Relaxed crystal structures

Ba2Hf7O16 (R-3), relaxed in HSE06:
{"group": "R-3", "cell": {"a": 6.434, "c": 27.02}, "sites": [["Ba", "6c", 0, 0, 0.3338], ["Hf", "3a", 0, 0, 0], ["Hf", "18f", 0.0027, 0.3671, 0.8836], ["O", "6c", 0, 0, 0.2338], ["O", "6c", 0, 0, 0.4326], ["O", "18f", 0.0051, 0.2683, 0.9551], ["O", "18f", 0.0127, 0.2864, 0.1374]]}

Ti2O3 (Pnma), relaxed in HSE06:
{"group": "Pnma", "cell": {"a": 7.771, "b": 2.82, "c": 8.114}, "sites": [["Ti", "4c", 0.0334, 0.25, 0.1825], ["Ti", "4c", 0.1968, 0.25, 0.5202], ["O", "4c", 0.1216, 0.25, 0.947], ["O", "4c", 0.2941, 0.25, 0.1896], ["O", "4c", 0.4408, 0.25, 0.8754]]}

HfO2 (P42/mnm), relaxed in HSE06:
{"group": "P4_2/mnm", "cell": {"a": 4.838, "c": 3.224}, "sites": [["Hf", "2a", 0, 0, 0], ["O", "4f", 0.3055, 0.3055, 0]]}
